Relaxed surfaces of MgTeBi (R-3m)

Miller indices refer to the conventional cell with roughly a = 4.5 Å, c = 33.6 Å. A slab's termination, or an adsorbate's site, needn't be the most stable one. Unless it was free, the lattice is the bulk crystal's, which may come from another functional.

A (0001) slab (2 Bi, 2 Mg and 2 Te atoms), relaxed in r2SCAN with the first 2 atoms held:
6
Lattice="4.5936 0 0 -2.2968 3.9782 0 0 0 22.9735" pbc="T T F"
Mg 0 0 10.145
Te 0 2.652 10.918
Te 0 0 7.231
Mg 0 2.652 8.02
Bi 0 0 14.107
Bi 2.297 1.326 15.697

A (1 0 -1 10) slab (10 Bi, 10 Mg and 10 Te atoms), relaxed in r2SCAN:
30
Lattice="4.5936 0 0 0 17.7205 0 0 0 27.4979" pbc="T T F"
Te 2.297 0.24 7.173
Mg 0 16.587 7.743
Bi 2.297 8.488 8.018
Te 0 14.204 9.073
Mg 2.297 1.494 9.611
Bi 0 7.336 9.624
Te 0 3.057 10.103
Bi 0 10.335 10.236
Mg 2.297 15.013 10.34
Te 2.297 17.361 11.855
Mg 0 1.133 12.231
Bi 2.297 10.106 12.327
Mg 0 4.533 12.458
Bi 2.297 13.075 12.751
Te 2.297 6.056 12.876
Te 0 2.592 14.622
Bi 0 13.294 14.747
Mg 2.297 4.116 15.04
Bi 0 16.263 15.171
Mg 2.297 7.516 15.267
Te 0 9.009 15.643
Mg 0 11.356 17.158
Bi 2.297 16.034 17.262
Te 2.297 5.592 17.395
Bi 2.297 1.313 17.874
Mg 0 7.154 17.887
Te 2.297 12.165 18.424
Bi 0 0.161 19.48
Mg 2.297 9.782 19.755
Te 0 8.409 20.325

A (0 1 -1 11) slab (10 Bi, 10 Mg and 10 Te atoms), relaxed in r2SCAN with the first 12 atoms held:
30
Lattice="4.5936 0 0 2.2968 18.7335 0 0 0 28.1481" pbc="T T F"
Mg 2.297 12.326 11.996
Te 4.594 7.4 12.222
Bi 4.594 17.942 12.625
Bi 4.594 1.236 13.027
Te 4.594 11.778 13.43
Mg 2.297 6.852 13.656
Mg 4.594 9.228 14.492
Te 2.297 4.302 14.719
Bi 2.297 14.845 15.121
Bi 4.594 16.872 15.523
Te 2.297 8.681 15.926
Mg 4.594 3.754 16.152
Te 4.594 14.526 7.596
Mg 2.297 13.485 8.73
Te 2.297 10.744 9.658
Bi 4.594 1.372 9.916
Mg 4.594 15.67 10.043
Bi 2.297 3.219 10.53
Mg 4.594 9.997 11.086
Te 2.297 15.022 11.395
Te 4.594 1.049 16.668
Mg 2.297 6.076 17.062
Mg 2.297 0.32 18.016
Bi 4.594 12.735 18.09
Bi 2.297 14.811 18.147
Te 4.594 5.318 18.5
Mg 4.594 2.551 19.366
Bi 2.297 10.57 19.974
Te 2.297 1.478 20.463
Bi 4.594 12.218 21.077

A (0 1 -1 11) slab (10 Bi, 10 Mg and 10 Te atoms), relaxed in r2SCAN with the first 12 atoms held:
30
Lattice="4.5936 0 0 2.2968 18.7335 0 0 0 28.1481" pbc="T T F"
Mg 2.297 12.326 11.996
Te 4.594 7.4 12.222
Bi 4.594 17.942 12.625
Bi 4.594 1.236 13.027
Te 4.594 11.778 13.43
Mg 2.297 6.852 13.656
Mg 4.594 9.228 14.492
Te 2.297 4.302 14.719
Bi 2.297 14.845 15.121
Bi 4.594 16.872 15.523
Te 2.297 8.681 15.926
Mg 4.594 3.754 16.152
Te 4.594 14.515 7.585
Mg 2.297 13.476 8.722
Te 2.297 10.742 9.659
Bi 4.594 1.376 9.921
Mg 4.594 15.66 10.03
Bi 2.297 3.222 10.557
Mg 4.594 9.996 11.087
Te 2.297 15.021 11.386
Te 4.594 1.046 16.67
Mg 2.297 6.075 17.066
Mg 2.297 0.28 18.021
Bi 2.297 15.024 18.139
Bi 4.594 12.916 18.162
Te 4.594 5.31 18.501
Mg 4.594 2.534 19.359
Bi 2.297 10.699 19.929
Te 2.297 1.463 20.46
Bi 4.594 12.296 21.117

A (10-17) slab (10 Bi, 10 Mg and 10 Te atoms), relaxed in r2SCAN with the first 15 atoms held:
30
Lattice="4.5936 0 0 -2.2968 14.9779 0 0 0 30.7049" pbc="T T F"
Bi 0 0.304 12.086
Te 0 4.491 12.158
Mg 2.297 5.919 12.72
Mg 2.297 9.244 13.474
Te 0 10.672 14.036
Bi 0 14.86 14.109
Bi 2.297 2.769 15.208
Te 2.297 6.956 15.281
Mg 0 8.385 15.842
Mg 0 11.709 16.596
Bi 0 2.347 17.231
Te 2.297 13.138 17.158
Bi 0 5.234 18.33
Te 0 9.422 18.403
Mg 2.297 10.85 18.964
Te 0 6.207 7.529
Mg 2.297 4.751 7.727
Te 2.297 2.184 8.606
Bi 0 13.381 9.397
Mg 0 2.625 10.041
Mg 0 6.72 10.219
Te 2.297 8.163 10.93
Bi 2.297 12.395 11.092
Mg 0 0.06 19.237
Bi 2.297 4.62 20.323
Te 2.297 0.6 20.643
Bi 2.297 7.535 21.344
Mg 0 12.99 21.451
Te 2.297 11.526 21.654
Bi 0 6.171 22.76

A (10-17) slab (10 Bi, 10 Mg and 10 Te atoms), relaxed in r2SCAN with the first 15 atoms held:
30
Lattice="4.5936 0 0 -2.2968 14.9779 0 0 0 30.7049" pbc="T T F"
Bi 0 0.304 12.086
Te 0 4.491 12.158
Mg 2.297 5.919 12.72
Mg 2.297 9.244 13.474
Te 0 10.672 14.036
Bi 0 14.86 14.109
Bi 2.297 2.769 15.208
Te 2.297 6.956 15.281
Mg 0 8.385 15.842
Mg 0 11.709 16.596
Bi 0 2.347 17.231
Te 2.297 13.138 17.158
Bi 0 5.234 18.33
Te 0 9.422 18.403
Mg 2.297 10.85 18.964
Te 0 6.115 7.544
Mg 2.297 4.66 7.754
Te 2.297 2.092 8.644
Bi 0 13.273 9.237
Mg 0 2.607 10.063
Mg 0 6.711 10.22
Te 2.297 8.16 10.927
Bi 2.297 12.436 11.018
Mg 0 0.062 19.239
Bi 2.297 4.616 20.327
Te 2.297 0.592 20.649
Bi 2.297 7.52 21.346
Mg 0 12.981 21.454
Te 2.297 11.517 21.657
Bi 0 6.154 22.769
